Relaxed structures: Pnma Ni2Si(001) on R-3m B6O(01-12)

3 cells of Ni2Si(001) on 2 of B6O(01-12), with [100] along [01-1-1]; the film is strained by +4.4% and −3.1% in the plane and +0.1% along its normal. The learned potential PET-MAD placed the film on the substrate, for up to three pairs of terminations. DFT then relaxed up to 6 Å on each side of the interface, with the rest of the substrate held and the rest of the film rigid, and the same atoms of each slab alone.

The interface (120 B, 48 Ni, 20 O and 24 Si atoms), relaxed in r2SCAN+rVV10:
212
Lattice="5.1304 0 0 0 10.7454 0 0 0 44.8" pbc="T T F"
B 0.871 2.69 6.631
B 0.871 8.063 6.631
B 2.248 1.88 6.893
B 2.247 3.498 6.898
B 2.248 7.252 6.893
B 2.247 8.871 6.898
O 0.12 0.002 7.204
O 0.12 5.375 7.204
B 0.741 1.202 7.557
B 0.742 4.173 7.557
B 0.741 6.574 7.557
B 0.742 9.546 7.557
B 3.31 2.689 7.993
B 4.955 2.688 8.024
B 3.31 8.062 7.993
B 4.955 8.061 8.024
B 2.32 1.252 8.493
B 2.316 4.124 8.497
B 2.32 6.624 8.493
B 2.316 9.496 8.497
O 2.938 0 8.948
O 2.938 5.373 8.948
B 0.782 1.811 9.259
B 0.781 3.564 9.261
B 0.782 7.183 9.259
B 0.781 8.937 9.261
B 2.293 2.687 9.509
B 2.293 8.06 9.509
B 3.664 0.001 10.24
B 3.664 5.373 10.24
B 0.052 0.896 10.471
B 0.05 4.478 10.472
B 0.052 6.269 10.471
B 0.05 9.851 10.472
O 2.999 2.687 10.824
O 2.999 8.059 10.824
B 3.636 1.412 11.264
B 3.636 3.961 11.264
B 3.636 6.784 11.264
B 3.636 9.334 11.264
B 0.977 0 11.701
B 2.665 0 11.734
B 0.977 5.373 11.701
B 2.665 5.373 11.734
B 0.006 1.412 12.172
B 0.006 3.961 12.172
B 0.006 6.784 12.172
B 0.006 9.334 12.172
O 0.632 2.686 12.621
O 0.632 8.059 12.621
B 3.597 0.89 12.962
B 3.597 4.483 12.962
B 3.597 6.263 12.962
B 3.597 9.855 12.962
B 5.115 0 13.211
B 5.115 5.373 13.211
B 1.341 2.686 13.93
B 1.341 8.059 13.93
B 2.858 1.796 14.18
B 2.858 3.576 14.18
B 2.858 7.169 14.18
B 2.858 8.949 14.18
O 0.693 0 14.521
O 0.693 5.373 14.521
B 1.319 1.275 14.97
B 1.319 4.098 14.97
B 1.319 6.647 14.97
B 1.319 9.471 14.97
B 0.348 2.686 15.44
B 3.791 2.686 15.407
B 0.348 8.059 15.44
B 3.791 8.059 15.407
B 2.819 1.275 15.878
B 2.819 4.098 15.878
B 2.819 6.647 15.878
B 2.819 9.471 15.878
O 3.445 0 16.327
O 3.445 5.373 16.327
B 1.28 1.796 16.668
B 1.28 3.576 16.668
B 1.28 7.169 16.668
B 1.28 8.949 16.668
B 2.797 2.686 16.918
B 2.797 8.059 16.918
B 4.154 0 17.636
B 4.154 5.373 17.636
B 0.541 0.89 17.886
B 0.541 4.483 17.886
B 0.541 6.263 17.886
B 0.541 9.855 17.886
O 3.507 2.686 18.227
O 3.507 8.059 18.227
B 4.132 1.412 18.676
B 4.132 3.961 18.676
B 4.132 6.784 18.676
B 4.132 9.334 18.676
B 1.473 0 19.114
B 3.161 0 19.146
B 1.473 5.373 19.114
B 3.161 5.373 19.146
B 0.502 1.412 19.584
B 0.502 3.961 19.584
B 0.502 6.784 19.584
B 0.502 9.334 19.584
O 1.124 2.685 20.048
O 1.126 8.061 20.027
B 4.095 0.886 20.371
B 4.091 4.483 20.367
B 4.092 6.265 20.366
B 4.09 9.857 20.378
B 0.481 -0.001 20.627
B 0.481 5.367 20.618
B 1.826 8.06 21.34
B 1.844 2.681 21.352
B 3.361 1.789 21.59
B 3.359 3.565 21.577
B 3.346 7.181 21.568
B 3.341 8.957 21.602
O 1.182 0.001 21.945
O 1.208 5.355 21.906
B 1.826 1.265 22.392
B 1.831 4.101 22.404
B 1.816 6.62 22.36
B 1.805 9.473 22.392
B 4.312 2.687 22.804
B 0.835 8.04 22.835
B 4.281 8.055 22.8
B 0.874 2.679 22.883
B 3.389 4.154 23.246
B 3.355 6.593 23.234
B 3.336 1.255 23.279
B 3.308 9.473 23.328
O 4.037 5.383 23.592
O 3.919 0.006 23.758
B 1.779 7.107 24.033
B 1.876 1.789 24.109
B 1.852 3.592 24.114
B 1.793 8.893 24.076
B 3.397 2.717 24.317
B 3.308 7.998 24.303
Ni 0.429 5.606 25.127
Ni 0.229 2.314 25.19
Ni 0.445 9.174 25.512
Si 4.424 0.298 25.561
Ni 1.737 0.438 25.91
Si 4.228 3.974 26.035
Si 4.379 7.382 25.958
Ni 1.997 7.439 26.059
Ni 1.894 3.933 26.172
Ni 3.57 1.998 26.915
Ni 3.581 9.388 26.952
Ni 3.553 5.712 27.125
Si 1.237 5.738 27.349
Si 1.283 2.089 27.371
Si 1.42 9.329 27.462
Ni 5.078 0.311 28.046
Ni 5.096 3.883 28.119
Ni 5.105 7.575 28.089
Ni 2.489 0.356 28.669
Ni 2.519 3.882 28.654
Ni 2.517 7.507 28.66
Si 3.866 2.105 29.228
Si 3.847 5.703 29.34
Si 3.842 9.304 29.254
Ni 1.006 5.704 29.634
Ni 1 2.12 29.653
Ni 0.999 9.294 29.682
Ni 4.443 0.337 30.524
Ni 4.444 3.891 30.538
Ni 4.447 7.508 30.533
Si 1.592 0.332 30.895
Si 1.592 3.914 30.895
Si 1.592 7.496 30.895
Ni 2.932 2.119 31.493
Ni 2.932 5.7 31.493
Ni 2.932 9.282 31.493
Ni 0.369 2.121 32.176
Ni 0.369 5.702 32.176
Ni 0.369 9.284 32.176
Si 4.16 0.334 32.775
Si 4.16 3.915 32.775
Si 4.16 7.497 32.775
Ni 1.877 0.318 33.149
Ni 1.877 3.9 33.149
Ni 1.877 7.481 33.149
Ni 3.523 2.118 34.004
Ni 3.523 5.7 34.004
Ni 3.523 9.282 34.004
Si 1.256 2.112 34.411
Si 1.256 5.694 34.411
Si 1.256 9.276 34.411
Ni 5.031 0.324 34.981
Ni 5.031 3.906 34.981
Ni 5.031 7.487 34.981
Ni 2.451 0.324 35.633
Ni 2.451 3.906 35.633
Ni 2.451 7.488 35.633
Si 3.855 2.116 36.23
Si 3.855 5.698 36.23
Si 3.855 9.28 36.23
Ni 0.924 2.116 36.674
Ni 0.924 5.698 36.674
Ni 0.924 9.279 36.674
Ni 4.444 0.325 37.503
Ni 4.444 3.907 37.503
Ni 4.444 7.489 37.503
Si 1.59 0.326 37.918
Si 1.59 3.908 37.918
Si 1.59 7.49 37.918
Ni 2.878 2.118 38.228
Ni 2.878 5.699 38.228
Ni 2.878 9.281 38.228

The strained slab of Pnma Ni2Si(001) alone (48 Ni and 24 Si atoms), relaxed in r2SCAN+rVV10:
72
Lattice="5.1304 0 0 0 10.7454 0 0 0 25.92" pbc="T T F"
Ni 0.399 2.109 6.547
Ni 0.399 5.691 6.547
Ni 0.399 9.273 6.547
Si 4.236 0.318 6.857
Si 4.236 3.9 6.857
Si 4.236 7.482 6.857
Ni 1.962 0.318 7.304
Ni 1.962 3.9 7.304
Ni 1.962 7.481 7.304
Ni 3.561 2.109 8.114
Ni 3.561 5.691 8.114
Ni 3.561 9.272 8.114
Si 1.347 2.109 8.552
Si 1.347 5.69 8.552
Si 1.347 9.272 8.552
Ni 5.075 0.318 9.144
Ni 5.075 3.9 9.144
Ni 5.075 7.481 9.144
Ni 2.531 0.318 9.826
Ni 2.531 3.9 9.826
Ni 2.531 7.481 9.826
Si 3.899 2.108 10.377
Si 3.899 5.69 10.377
Si 3.899 9.272 10.377
Ni 1.029 2.109 10.784
Ni 1.029 5.691 10.784
Ni 1.029 9.273 10.784
Ni 4.492 0.317 11.649
Ni 4.492 3.899 11.649
Ni 4.492 7.48 11.649
Si 1.637 0.318 12.02
Si 1.637 3.9 12.02
Si 1.637 7.482 12.02
Ni 2.976 2.105 12.618
Ni 2.976 5.686 12.618
Ni 2.976 9.268 12.618
Ni 0.413 2.107 13.302
Ni 0.413 5.689 13.302
Ni 0.413 9.27 13.302
Si 4.205 0.32 13.901
Si 4.205 3.901 13.901
Si 4.205 7.483 13.901
Ni 1.922 0.304 14.275
Ni 1.922 3.886 14.275
Ni 1.922 7.467 14.275
Ni 3.568 2.104 15.129
Ni 3.568 5.686 15.129
Ni 3.568 9.268 15.129
Si 1.3 2.099 15.536
Si 1.3 5.68 15.536
Si 1.3 9.262 15.536
Ni 5.076 0.31 16.107
Ni 5.076 3.892 16.107
Ni 5.076 7.473 16.107
Ni 2.496 0.31 16.759
Ni 2.496 3.892 16.759
Ni 2.496 7.474 16.759
Si 3.899 2.102 17.356
Si 3.899 5.684 17.356
Si 3.899 9.266 17.356
Ni 0.969 2.102 17.8
Ni 0.969 5.684 17.8
Ni 0.969 9.265 17.8
Ni 4.489 0.311 18.628
Ni 4.489 3.893 18.628
Ni 4.489 7.475 18.628
Si 1.635 0.312 19.043
Si 1.635 3.894 19.043
Si 1.635 7.476 19.043
Ni 2.922 2.103 19.353
Ni 2.922 5.685 19.353
Ni 2.922 9.267 19.353

The interface (120 B, 48 Ni, 20 O and 24 Si atoms), relaxed in r2SCAN+rVV10:
212
Lattice="5.1304 0 0 0 10.7454 0 0 0 44.8" pbc="T T F"
B 0.871 2.69 6.535
B 0.871 8.063 6.535
B 2.248 1.88 6.796
B 2.247 3.498 6.802
B 2.248 7.252 6.796
B 2.247 8.871 6.802
O 0.12 0.002 7.107
O 0.12 5.375 7.107
B 0.741 1.202 7.461
B 0.742 4.173 7.461
B 0.741 6.574 7.461
B 0.742 9.546 7.461
B 3.31 2.689 7.896
B 4.955 2.688 7.928
B 3.31 8.062 7.896
B 4.955 8.061 7.928
B 2.32 1.252 8.397
B 2.316 4.124 8.4
B 2.32 6.624 8.397
B 2.316 9.496 8.4
O 2.938 0 8.852
O 2.938 5.373 8.852
B 0.782 1.811 9.162
B 0.781 3.564 9.164
B 0.782 7.183 9.162
B 0.781 8.937 9.164
B 2.293 2.687 9.412
B 2.293 8.06 9.412
B 3.664 0.001 10.144
B 3.664 5.373 10.144
B 0.052 0.896 10.374
B 0.05 4.478 10.376
B 0.052 6.269 10.374
B 0.05 9.851 10.376
O 2.999 2.687 10.727
O 2.999 8.059 10.727
B 3.636 1.412 11.167
B 3.636 3.961 11.167
B 3.636 6.784 11.167
B 3.636 9.334 11.167
B 0.977 0 11.605
B 2.665 0 11.638
B 0.977 5.373 11.605
B 2.665 5.373 11.638
B 0.006 1.412 12.075
B 0.006 3.961 12.075
B 0.006 6.784 12.075
B 0.006 9.334 12.075
O 0.632 2.686 12.524
O 0.632 8.059 12.524
B 3.597 0.89 12.865
B 3.597 4.483 12.865
B 3.597 6.263 12.865
B 3.597 9.855 12.865
B 5.115 0 13.115
B 5.115 5.373 13.115
B 1.341 2.686 13.834
B 1.341 8.059 13.834
B 2.858 1.796 14.083
B 2.858 3.576 14.083
B 2.858 7.169 14.083
B 2.858 8.949 14.083
O 0.693 0 14.425
O 0.693 5.373 14.425
B 1.319 1.275 14.873
B 1.319 4.098 14.873
B 1.319 6.647 14.873
B 1.319 9.471 14.873
B 0.348 2.686 15.344
B 3.791 2.686 15.311
B 0.348 8.059 15.344
B 3.791 8.059 15.311
B 2.819 1.275 15.781
B 2.819 4.098 15.781
B 2.819 6.647 15.781
B 2.819 9.471 15.781
O 3.445 0 16.23
O 3.445 5.373 16.23
B 1.28 1.796 16.572
B 1.28 3.576 16.572
B 1.28 7.169 16.572
B 1.28 8.949 16.572
B 2.797 2.686 16.821
B 2.797 8.059 16.821
B 4.154 0 17.54
B 4.154 5.373 17.54
B 0.541 0.89 17.789
B 0.541 4.483 17.789
B 0.541 6.263 17.789
B 0.541 9.855 17.789
O 3.507 2.686 18.131
O 3.507 8.059 18.131
B 4.132 1.412 18.58
B 4.132 3.961 18.58
B 4.132 6.784 18.58
B 4.132 9.334 18.58
B 1.473 0 19.017
B 3.161 0 19.05
B 1.473 5.373 19.017
B 3.161 5.373 19.05
B 0.502 1.412 19.487
B 0.502 3.961 19.487
B 0.502 6.784 19.487
B 0.502 9.334 19.487
O 1.123 2.686 19.942
O 1.123 8.059 19.942
B 4.088 0.887 20.289
B 4.097 4.48 20.264
B 4.097 6.265 20.264
B 4.088 9.858 20.289
B 0.48 5.373 20.502
B 0.481 0 20.551
B 1.831 2.69 21.251
B 1.831 8.055 21.251
B 3.34 1.801 21.508
B 3.362 3.56 21.463
B 3.362 7.185 21.463
B 3.34 8.945 21.508
O 1.22 5.373 21.766
O 1.175 0 21.885
B 1.839 4.13 22.231
B 1.839 6.616 22.231
B 1.798 1.298 22.334
B 1.798 9.447 22.334
B 4.284 2.699 22.728
B 4.284 8.046 22.728
B 0.837 2.765 22.77
B 0.837 7.98 22.77
B 3.369 4.135 23.12
B 3.369 6.611 23.12
B 3.335 1.253 23.219
B 3.335 9.493 23.219
O 4.069 5.373 23.492
O 3.92 0 23.563
B 1.845 3.765 23.926
B 1.845 6.98 23.926
B 1.755 1.972 24.019
B 1.755 8.773 24.019
B 3.349 2.84 24.273
B 3.349 7.905 24.273
Si 4.823 5.373 25.151
Ni 1.793 5.373 25.312
Ni 2.989 1.319 25.544
Ni 2.989 9.426 25.544
Si 0.631 1.657 25.751
Si 0.631 9.088 25.752
Ni 4.226 3.433 26.217
Ni 4.226 7.312 26.218
Ni 4.53 0 26.684
Ni 1.678 3.497 27.032
Ni 1.678 7.248 27.033
Ni 1.755 0 27.233
Si 3.01 5.372 27.326
Si 3.09 1.819 27.686
Ni 0.178 5.373 27.72
Si 3.09 8.926 27.686
Ni 0.23 1.839 28.07
Ni 0.23 8.906 28.07
Ni 3.663 3.68 28.803
Ni 3.663 7.064 28.803
Ni 3.656 0 28.946
Si 0.783 3.68 29.192
Si 0.783 7.065 29.193
Si 0.766 0 29.284
Ni 2.135 1.841 29.836
Ni 2.158 5.373 29.827
Ni 2.136 8.906 29.836
Ni 4.689 1.805 30.54
Ni 4.72 5.372 30.509
Ni 4.688 8.938 30.54
Si 3.36 3.576 31.104
Si 3.36 7.158 31.104
Si 3.36 10.74 31.104
Ni 1.079 0.009 31.48
Ni 1.079 3.591 31.48
Ni 1.079 7.173 31.48
Ni 2.726 1.798 32.35
Ni 2.726 5.38 32.35
Ni 2.726 8.962 32.35
Si 0.445 1.813 32.725
Si 0.445 5.395 32.725
Si 0.445 8.977 32.725
Ni 4.236 0.018 33.323
Ni 4.236 3.6 33.323
Ni 4.236 7.182 33.323
Ni 1.676 0.017 33.97
Ni 1.676 3.599 33.97
Ni 1.676 7.181 33.97
Si 2.989 1.808 34.625
Si 2.989 5.39 34.625
Si 2.989 8.972 34.625
Ni 0.171 1.809 34.958
Ni 0.171 5.391 34.958
Ni 0.171 8.972 34.958
Ni 3.649 0.017 35.818
Ni 3.649 3.599 35.818
Ni 3.649 7.181 35.818
Si 0.861 0.018 36.175
Si 0.861 3.6 36.175
Si 0.861 7.182 36.175
Ni 2.207 1.809 36.955
Ni 2.207 5.39 36.955
Ni 2.207 8.972 36.955
Ni 4.72 1.809 37.399
Ni 4.72 5.391 37.399
Ni 4.72 8.973 37.399
Si 3.416 0.018 38.112
Si 3.416 3.6 38.112
Si 3.416 7.182 38.112
Ni 1.081 0.017 38.326
Ni 1.081 3.599 38.326
Ni 1.081 7.181 38.326

The strained slab of Pnma Ni2Si(001) alone (48 Ni and 24 Si atoms), relaxed in r2SCAN+rVV10:
72
Lattice="5.1304 0 0 0 10.7454 0 0 0 25.92" pbc="T T F"
Ni 2.679 1.791 6.541
Ni 2.679 5.372 6.541
Ni 2.679 8.954 6.541
Si 0.36 1.791 6.781
Si 0.36 5.372 6.781
Si 0.36 8.954 6.781
Ni 4.177 0 7.438
Ni 4.177 3.582 7.438
Ni 4.177 7.163 7.438
Ni 1.561 -0.001 7.922
Ni 1.561 3.581 7.922
Ni 1.561 7.163 7.922
Si 2.95 1.79 8.689
Si 2.95 5.372 8.689
Si 2.95 8.954 8.689
Ni 0.152 1.791 9.068
Ni 0.152 5.372 9.068
Ni 0.152 8.954 9.068
Ni 3.629 -0.001 9.9
Ni 3.629 3.581 9.9
Ni 3.629 7.163 9.9
Si 0.788 0 10.272
Si 0.788 3.582 10.272
Si 0.788 7.163 10.272
Ni 2.115 1.791 10.879
Ni 2.115 5.373 10.879
Ni 2.115 8.955 10.879
Ni 4.686 1.79 11.578
Ni 4.686 5.371 11.578
Ni 4.686 8.953 11.578
Si 3.355 3.576 12.151
Si 3.355 7.158 12.151
Si 3.355 10.739 12.151
Ni 1.074 0.009 12.526
Ni 1.074 3.591 12.526
Ni 1.074 7.173 12.526
Ni 2.722 1.798 13.397
Ni 2.722 5.38 13.397
Ni 2.722 8.961 13.397
Si 0.441 1.813 13.772
Si 0.441 5.395 13.772
Si 0.441 8.977 13.772
Ni 4.232 0.018 14.37
Ni 4.232 3.6 14.37
Ni 4.232 7.181 14.37
Ni 1.671 0.017 15.016
Ni 1.671 3.599 15.016
Ni 1.671 7.181 15.016
Si 2.984 1.808 15.672
Si 2.984 5.39 15.672
Si 2.984 8.972 15.672
Ni 0.167 1.809 16.004
Ni 0.167 5.39 16.004
Ni 0.167 8.972 16.004
Ni 3.644 0.017 16.865
Ni 3.644 3.599 16.865
Ni 3.644 7.181 16.865
Si 0.857 0.018 17.222
Si 0.857 3.6 17.222
Si 0.857 7.181 17.222
Ni 2.202 1.808 18.001
Ni 2.202 5.39 18.001
Ni 2.202 8.972 18.001
Ni 4.715 1.809 18.445
Ni 4.715 5.391 18.445
Ni 4.715 8.973 18.445
Si 3.411 0.018 19.158
Si 3.411 3.6 19.158
Si 3.411 7.181 19.158
Ni 1.076 0.017 19.372
Ni 1.076 3.599 19.372
Ni 1.076 7.181 19.372

The interface (120 B, 48 Ni, 20 O and 24 Si atoms), relaxed in r2SCAN+rVV10:
212
Lattice="5.1304 0 0 0 10.7454 0 0 0 46.08" pbc="T T F"
B 0.871 2.69 7.06
B 0.871 8.063 7.06
B 2.248 1.88 7.321
B 2.247 3.498 7.327
B 2.248 7.252 7.321
B 2.247 8.871 7.327
O 0.12 0.002 7.633
O 0.12 5.375 7.633
B 0.741 1.202 7.986
B 0.742 4.173 7.986
B 0.741 6.574 7.986
B 0.742 9.546 7.986
B 3.31 2.689 8.422
B 3.31 8.062 8.422
B 4.955 2.688 8.453
B 4.955 8.061 8.453
B 2.32 1.252 8.922
B 2.316 4.124 8.925
B 2.32 6.624 8.922
B 2.316 9.496 8.925
O 2.938 0 9.377
O 2.938 5.373 9.377
B 0.782 1.811 9.687
B 0.781 3.564 9.69
B 0.782 7.183 9.687
B 0.781 8.937 9.69
B 2.293 2.687 9.937
B 2.293 8.06 9.937
B 3.664 0.001 10.669
B 3.664 5.373 10.669
B 0.052 0.896 10.899
B 0.05 4.478 10.901
B 0.052 6.269 10.899
B 0.05 9.851 10.901
O 2.999 2.687 11.252
O 2.999 8.059 11.252
B 3.636 1.412 11.693
B 3.636 3.961 11.693
B 3.636 6.784 11.693
B 3.636 9.334 11.693
B 0.977 0 12.13
B 0.977 5.373 12.13
B 2.665 0 12.163
B 2.665 5.373 12.163
B 0.006 1.412 12.6
B 0.006 3.961 12.6
B 0.006 6.784 12.6
B 0.006 9.334 12.6
O 0.632 2.686 13.049
O 0.632 8.059 13.049
B 3.597 0.89 13.391
B 3.597 4.483 13.391
B 3.597 6.263 13.391
B 3.597 9.855 13.391
B 5.115 0 13.64
B 5.115 5.373 13.64
B 1.341 2.686 14.359
B 1.341 8.059 14.359
B 2.858 1.796 14.608
B 2.858 3.576 14.608
B 2.858 7.169 14.608
B 2.858 8.949 14.608
O 0.693 0 14.95
O 0.693 5.373 14.95
B 1.319 1.275 15.399
B 1.319 4.098 15.399
B 1.319 6.647 15.399
B 1.319 9.471 15.399
B 3.791 2.686 15.836
B 3.791 8.059 15.836
B 0.348 2.686 15.869
B 0.348 8.059 15.869
B 2.819 1.275 16.306
B 2.819 4.098 16.306
B 2.819 6.647 16.306
B 2.819 9.471 16.306
O 3.445 0 16.755
O 3.445 5.373 16.755
B 1.28 1.796 17.097
B 1.28 3.576 17.097
B 1.28 7.169 17.097
B 1.28 8.949 17.097
B 2.797 2.686 17.346
B 2.797 8.059 17.346
B 4.154 0 18.065
B 4.154 5.373 18.065
B 0.541 0.89 18.314
B 0.541 4.483 18.314
B 0.541 6.263 18.314
B 0.541 9.855 18.314
O 3.507 2.686 18.656
O 3.507 8.059 18.656
B 4.132 1.412 19.105
B 4.132 3.961 19.105
B 4.132 6.784 19.105
B 4.132 9.334 19.105
B 1.473 0 19.542
B 1.473 5.373 19.542
B 3.161 0 19.575
B 3.161 5.373 19.575
B 0.502 1.412 20.013
B 0.502 3.961 20.013
B 0.502 6.784 20.013
B 0.502 9.334 20.013
O 1.132 2.685 20.457
O 1.132 8.06 20.457
B 4.097 0.891 20.797
B 4.091 4.482 20.809
B 4.091 6.263 20.809
B 4.097 9.854 20.797
B 0.481 0 21.037
B 0.479 5.373 21.062
B 1.838 2.678 21.768
B 1.837 8.066 21.768
B 3.364 1.794 22.016
B 3.349 3.573 22.032
B 3.349 7.172 22.031
B 3.364 8.951 22.016
O 1.207 -0.001 22.322
O 1.179 5.372 22.381
B 1.835 1.251 22.775
B 1.802 4.087 22.825
B 1.802 6.658 22.825
B 1.835 9.493 22.775
B 0.84 2.633 23.262
B 4.284 2.673 23.265
B 0.84 8.111 23.262
B 4.284 8.071 23.264
B 3.366 1.228 23.715
B 3.337 4.142 23.739
B 3.337 6.603 23.738
B 3.366 9.517 23.715
O 3.905 5.372 24.124
O 3.958 0 24.173
B 1.805 1.691 24.467
B 1.797 3.476 24.481
B 1.797 7.268 24.481
B 1.806 9.054 24.467
B 3.312 2.645 24.754
B 3.312 8.099 24.754
Si 1.257 10.743 25.738
Si 0.854 3.785 26.157
Si 0.854 6.953 26.157
Ni 3.836 10.74 26.308
Ni 3.757 3.535 26.512
Ni 3.756 7.202 26.509
Ni 0.295 1.753 27.135
Ni 0.294 8.984 27.136
Ni 0.076 5.369 27.44
Si 3.155 1.745 27.579
Si 2.947 5.369 27.632
Si 3.155 8.99 27.58
Ni 1.805 10.741 28.074
Ni 1.778 3.519 28.228
Ni 1.778 7.218 28.228
Ni 4.355 10.741 28.843
Ni 4.351 3.56 29.013
Ni 4.35 7.176 29.013
Si 0.58 1.765 29.42
Si 0.58 8.971 29.42
Si 0.59 5.368 29.588
Ni 2.849 1.756 29.85
Ni 2.842 5.368 29.89
Ni 2.849 8.979 29.851
Ni 1.18 3.534 30.744
Ni 1.179 7.201 30.744
Ni 1.169 10.741 30.701
Si 3.415 3.563 31.135
Si 3.415 7.173 31.135
Si 3.446 10.741 31.111
Ni 4.783 1.787 31.703
Ni 4.783 5.369 31.703
Ni 4.783 8.951 31.703
Ni 2.219 1.786 32.384
Ni 2.219 5.367 32.384
Ni 2.219 8.949 32.384
Si 0.877 3.572 32.984
Si 0.877 7.154 32.984
Si 0.877 10.736 32.984
Ni 3.727 0.005 33.359
Ni 3.727 3.587 33.359
Ni 3.727 7.169 33.359
Ni 0.234 1.786 34.213
Ni 0.234 5.368 34.213
Ni 0.234 8.95 34.213
Si 3.095 1.794 34.596
Si 3.095 5.376 34.596
Si 3.095 8.957 34.596
Ni 1.73 0 35.188
Ni 1.73 3.582 35.188
Ni 1.73 7.164 35.188
Ni 4.297 0 35.876
Ni 4.297 3.582 35.876
Ni 4.297 7.164 35.876
Si 0.542 1.792 36.451
Si 0.542 5.374 36.451
Si 0.542 8.956 36.451
Ni 2.788 1.791 36.799
Ni 2.788 5.373 36.799
Ni 2.788 8.955 36.799
Ni 1.101 0.002 37.718
Ni 1.101 3.583 37.718
Ni 1.101 7.165 37.718
Si 3.352 0.002 38.29
Si 3.352 3.584 38.29
Si 3.352 7.166 38.29
Ni 4.713 1.793 38.492
Ni 4.713 5.375 38.492
Ni 4.713 8.957 38.492
Ni 2.114 1.793 39.071
Ni 2.114 5.375 39.071
Ni 2.114 8.956 39.071

The strained slab of Pnma Ni2Si(001) alone (48 Ni and 24 Si atoms), relaxed in r2SCAN+rVV10:
72
Lattice="5.1304 0 0 0 10.7454 0 0 0 26.88" pbc="T T F"
Si 1.106 3.573 6.936
Si 1.107 7.156 6.936
Si 1.108 10.736 6.936
Ni 3.729 3.573 7.27
Ni 3.728 7.155 7.27
Ni 3.728 10.737 7.27
Ni 0.265 1.782 8.048
Ni 0.266 5.365 8.048
Ni 0.265 8.946 8.048
Si 3.115 1.782 8.425
Si 3.115 5.364 8.425
Si 3.114 8.946 8.425
Ni 1.814 3.573 9.103
Ni 1.814 7.155 9.103
Ni 1.814 10.736 9.104
Ni 4.396 3.573 9.755
Ni 4.396 7.155 9.755
Ni 4.396 10.736 9.755
Si 0.615 1.782 10.316
Si 0.615 5.364 10.316
Si 0.615 8.946 10.317
Ni 2.9 1.782 10.701
Ni 2.9 5.364 10.701
Ni 2.9 8.946 10.701
Ni 1.215 3.573 11.582
Ni 1.215 7.155 11.582
Ni 1.215 10.736 11.582
Si 3.479 3.573 11.956
Si 3.479 7.155 11.956
Si 3.479 10.737 11.956
Ni 4.83 1.783 12.543
Ni 4.83 5.365 12.543
Ni 4.83 8.947 12.543
Ni 2.265 1.782 13.224
Ni 2.265 5.364 13.224
Ni 2.265 8.945 13.224
Si 0.924 3.568 13.824
Si 0.924 7.15 13.824
Si 0.924 10.732 13.824
Ni 3.773 0.001 14.199
Ni 3.773 3.583 14.199
Ni 3.773 7.165 14.199
Ni 0.281 1.783 15.053
Ni 0.281 5.364 15.053
Ni 0.281 8.946 15.053
Si 3.142 1.79 15.436
Si 3.142 5.372 15.436
Si 3.142 8.954 15.436
Ni 1.776 3.578 16.028
Ni 1.776 7.16 16.028
Ni 1.776 10.742 16.028
Ni 4.344 3.578 16.715
Ni 4.344 7.16 16.715
Ni 4.344 10.742 16.715
Si 0.589 1.788 17.291
Si 0.589 5.37 17.291
Si 0.589 8.952 17.291
Ni 2.835 1.787 17.639
Ni 2.835 5.369 17.639
Ni 2.835 8.951 17.639
Ni 1.148 3.579 18.557
Ni 1.148 7.161 18.557
Ni 1.148 10.743 18.557
Si 3.398 3.58 19.129
Si 3.398 7.162 19.129
Si 3.398 10.744 19.129
Ni 4.76 1.789 19.331
Ni 4.76 5.371 19.331
Ni 4.76 8.953 19.331
Ni 2.16 1.789 19.911
Ni 2.16 5.371 19.911
Ni 2.16 8.952 19.911
